Relaxed surfaces of InN (P63mc)

Miller indices refer to the conventional cell with roughly a = 3.5 Å, c = 5.7 Å. A slab's termination, or an adsorbate's site, needn't be the most stable one. Unless it was free, the lattice is the bulk crystal's, which may come from another functional.

A (10-10) slab (10 In and 10 N atoms), relaxed in r2SCAN:
20
Lattice="3.5476 0 0 0 5.7221 0 0 0 27.6532" pbc="T T F"
N 1.774 2.176 7.179
In 1.774 0.153 7.439
In 0 2.832 8.107
N 0 4.99 8.197
N 0 2.16 10.234
In 0 0 10.294
In 1.774 2.833 11.245
N 1.774 5.008 11.274
N 1.774 2.153 13.31
In 1.774 5.706 13.331
In 0 2.845 14.322
N 0 5.014 14.343
N 0 2.147 16.379
In 0 5.694 16.408
In 1.774 2.861 17.359
N 1.774 5.021 17.42
N 1.774 2.129 19.456
In 1.774 5.693 19.547
In 0 3.014 20.214
N 0 5.038 20.475

A (11-20) slab (14 In and 14 N atoms), relaxed in r2SCAN:
28
Lattice="5.7221 0 0 0 6.1445 0 0 0 24.9827" pbc="T T F"
N 5.011 2.015 7.142
N 2.15 4.129 7.142
In 2.972 2.231 7.363
In 0.111 3.914 7.363
N 2.145 1.026 8.937
In 5.702 1.007 8.897
In 2.841 5.138 8.897
N 5.006 5.119 8.937
N 5.018 2.037 10.709
In 2.845 2.055 10.73
N 2.157 4.107 10.709
In 5.706 4.089 10.73
N 2.149 1.023 12.491
In 5.699 1.026 12.491
In 2.838 5.118 12.491
N 5.01 5.121 12.491
N 5.018 2.037 14.274
In 2.845 2.055 14.253
N 2.157 4.107 14.274
In 5.706 4.089 14.253
N 2.145 1.026 16.046
N 5.006 5.119 16.046
In 5.702 1.007 16.086
In 2.841 5.138 16.086
In 2.972 2.231 17.619
In 0.111 3.914 17.619
N 5.011 2.015 17.841
N 2.15 4.129 17.841

A (21-30) slab (18 In and 18 N atoms), relaxed in r2SCAN:
36
Lattice="5.7221 0 0 0 9.386 0 0 0 24.0168" pbc="T T F"
N 2.153 7.354 7.111
In 0.121 7.186 7.381
N 5.007 5.292 7.553
In 2.968 5.549 7.737
N 2.158 1.357 8.343
In 0.124 1.25 8.599
In 2.827 8.76 8.577
N 4.992 8.698 8.658
In 5.704 4.646 9.466
N 2.143 4.667 9.507
In 2.836 2.656 9.858
N 4.997 2.665 9.923
N 2.153 8.036 10.592
In 5.703 8.013 10.658
N 5.008 6.01 11.03
In 2.834 6.04 11.051
N 2.148 2.025 11.846
In 5.698 2.018 11.895
In 2.837 9.38 12.122
N 5.009 9.372 12.17
N 2.147 5.387 12.986
In 5.695 5.357 12.966
In 2.842 3.384 13.359
N 5.014 3.361 13.425
N 2.136 8.732 14.094
In 5.697 8.741 14.159
N 5.004 6.73 14.51
In 2.843 6.751 14.551
In 2.985 0.762 15.418
In 5.688 2.637 15.44
N 2.131 2.7 15.359
N 5.019 0.654 15.674
In 0.107 5.848 16.28
N 2.146 6.105 16.464
In 2.982 4.211 16.636
N 5.014 4.043 16.905

A (20-21) slab (28 In and 28 N atoms), relaxed in r2SCAN with the first 22 atoms held:
56
Lattice="7.0951 0 0 1.7738 11.8493 0 0 0 24.7252" pbc="T T F"
In 3.548 9.99 10.811
In 7.095 9.99 10.811
In 1.774 6.961 11.058
In 5.321 6.961 11.058
N 1.774 0.237 11.374
N 5.321 0.237 11.374
N 1.774 9.057 11.621
N 5.321 9.057 11.621
In 1.774 3.667 12.294
In 5.321 3.667 12.294
In 3.548 0.638 12.542
In 7.095 0.638 12.542
N 1.774 5.763 12.857
N 5.321 5.763 12.857
N 3.548 2.734 13.104
N 7.095 2.734 13.104
In 1.774 9.193 13.778
In 5.321 9.193 13.778
In 3.548 6.164 14.025
In 7.095 6.164 14.025
N 1.774 11.29 14.341
N 5.321 11.29 14.341
N 7.188 5.639 7.238
In 3.585 7.515 7.865
In 7.098 7.497 8.063
In 1.786 10.754 8.139
In 5.314 10.779 8.141
N 3.555 0.937 8.488
N 7.092 0.909 8.474
N 7.092 9.617 8.529
N 3.556 9.662 8.609
In 7.108 4.6 9.107
In 1.764 1.44 9.49
In 5.335 1.456 9.486
In 3.548 4.451 9.57
N 3.548 6.544 9.902
N 1.715 3.546 10.07
N 5.391 3.56 10.066
N 7.093 6.59 10.062
N 3.546 8.268 14.642
N 7.097 8.265 14.643
In 3.52 2.818 15.329
In 7.125 2.826 15.324
In 1.747 0.003 15.429
In 5.35 0.049 15.425
N 3.493 4.954 15.891
N 7.147 4.957 15.887
N 1.775 1.949 16.085
N 5.322 2.02 16.056
In 5.32 5.466 16.809
In 1.773 5.807 16.81
In 3.557 8.216 16.825
In 7.078 8.225 16.823
N 2.37 10.155 16.993
N 8.271 10.162 16.995
N 5.32 7.412 17.608
